Relaxed structures: SrPt3B

Superlattices of SrPt3B and SrPt3C were built with (001) interfaces. Each has n planes of B and then n of C, and n was varied. Indices refer to the conventional cell of the ordered crystal (P4mm). Each stands free: its atoms and lattice relaxed, so the two kinds of layer share one in-plane lattice. The two pure crystals are given unstrained, in the same structure.

SrPt3B (P4mm), relaxed in HSE06:
{"group": "P4mm", "cell": {"a": 4.061, "c": 4.984}, "sites": [["B", "1b", 0.5, 0.5, 0.6918], ["Pt", "1b", 0.5, 0.5, 0.1093], ["Pt", "2c", 0, 0.5, 0.5153], ["Sr", "1a", 0, 0, 0.0041]]}

Sr2Pt6BC (P4mm), 1 + 1 superlattice, relaxed in PBEsol:
{"group": "P4mm", "cell": {"a": 4.006, "c": 9.96}, "sites": [["B", "1b", 0.5, 0.5, 0.8475], ["C", "1b", 0.5, 0.5, 0.3468], ["Pt", "1b", 0.5, 0.5, 0.0568], ["Pt", "1b", 0.5, 0.5, 0.5483], ["Pt", "2c", 0, 0.5, 0.2618], ["Pt", "2c", 0, 0.5, 0.7544], ["Sr", "1a", 0, 0, 0.5055], ["Sr", "1a", 0, 0, 0.9986]]}

Sr2Pt6BC (P4mm), 1 + 1 superlattice, relaxed in HSE06:
{"group": "P4mm", "cell": {"a": 4.028, "c": 10.037}, "sites": [["B", "1b", 0.5, 0.5, 0.8469], ["C", "1b", 0.5, 0.5, 0.3431], ["Pt", "1b", 0.5, 0.5, 0.0548], ["Pt", "1b", 0.5, 0.5, 0.5442], ["Pt", "2c", 0, 0.5, 0.2637], ["Pt", "2c", 0, 0.5, 0.7555], ["Sr", "1a", 0, 0, 0.5088], ["Sr", "1a", 0, 0, 0.9997]]}

Sr2Pt6BC (P4mm), 2 + 2 superlattice, relaxed in r2SCAN:
{"group": "P4mm", "cell": {"a": 4.035, "c": 20.144}, "sites": [["B", "1b", 0.5, 0.5, 0.6729], ["B", "1b", 0.5, 0.5, 0.9247], ["C", "1b", 0.5, 0.5, 0.1745], ["C", "1b", 0.5, 0.5, 0.4229], ["Pt", "1b", 0.5, 0.5, 0.0285], ["Pt", "1b", 0.5, 0.5, 0.2747], ["Pt", "1b", 0.5, 0.5, 0.5229], ["Pt", "1b", 0.5, 0.5, 0.7765], ["Pt", "2c", 0, 0.5, 0.132], ["Pt", "2c", 0, 0.5, 0.3805], ["Pt", "2c", 0, 0.5, 0.6266], ["Pt", "2c", 0, 0.5, 0.8781], ["Sr", "1a", 0, 0, 0.253], ["Sr", "1a", 0, 0, 0.503], ["Sr", "1a", 0, 0, 0.749], ["Sr", "1a", 0, 0, 0.9992]]}

Sr2Pt6BC (P4mm), 2 + 2 superlattice, relaxed in PBEsol:
{"group": "P4mm", "cell": {"a": 4.007, "c": 19.916}, "sites": [["B", "1b", 0.5, 0.5, 0.6727], ["B", "1b", 0.5, 0.5, 0.9243], ["C", "1b", 0.5, 0.5, 0.1744], ["C", "1b", 0.5, 0.5, 0.4228], ["Pt", "1b", 0.5, 0.5, 0.0291], ["Pt", "1b", 0.5, 0.5, 0.2753], ["Pt", "1b", 0.5, 0.5, 0.5235], ["Pt", "1b", 0.5, 0.5, 0.7772], ["Pt", "2c", 0, 0.5, 0.1315], ["Pt", "2c", 0, 0.5, 0.3801], ["Pt", "2c", 0, 0.5, 0.6265], ["Pt", "2c", 0, 0.5, 0.878], ["Sr", "1a", 0, 0, 0.2529], ["Sr", "1a", 0, 0, 0.5028], ["Sr", "1a", 0, 0, 0.7492], ["Sr", "1a", 0, 0, 0.9994]]}

Sr2Pt6BC (P4mm), 2 + 2 superlattice, relaxed in HSE06:
{"group": "P4mm", "cell": {"a": 4.03, "c": 20.041}, "sites": [["B", "1b", 0.5, 0.5, 0.6717], ["B", "1b", 0.5, 0.5, 0.9235], ["C", "1b", 0.5, 0.5, 0.1728], ["C", "1b", 0.5, 0.5, 0.4208], ["Pt", "1b", 0.5, 0.5, 0.0279], ["Pt", "1b", 0.5, 0.5, 0.2734], ["Pt", "1b", 0.5, 0.5, 0.5216], ["Pt", "1b", 0.5, 0.5, 0.7759], ["Pt", "2c", 0, 0.5, 0.1327], ["Pt", "2c", 0, 0.5, 0.3812], ["Pt", "2c", 0, 0.5, 0.6271], ["Pt", "2c", 0, 0.5, 0.8785], ["Sr", "1a", 0, 0, 0.2545], ["Sr", "1a", 0, 0, 0.5046], ["Sr", "1a", 0, 0, 0.7501], ["Sr", "1a", 0, 0, 0]]}

SrPt3C (P4mm), relaxed in PBEsol:
{"group": "P4mm", "cell": {"a": 3.988, "c": 4.979}, "sites": [["C", "1b", 0.5, 0.5, 0.6911], ["Pt", "1b", 0.5, 0.5, 0.096], ["Pt", "2c", 0, 0.5, 0.5197], ["Sr", "1a", 0, 0, 0.0095]]}

SrPt3C (P4mm), relaxed in HSE06:
{"group": "P4mm", "cell": {"a": 4.022, "c": 4.997}, "sites": [["C", "1b", 0.5, 0.5, 0.6787], ["Pt", "1b", 0.5, 0.5, 0.0838], ["Pt", "2c", 0, 0.5, 0.5263], ["Sr", "1a", 0, 0, 0.0209]]}
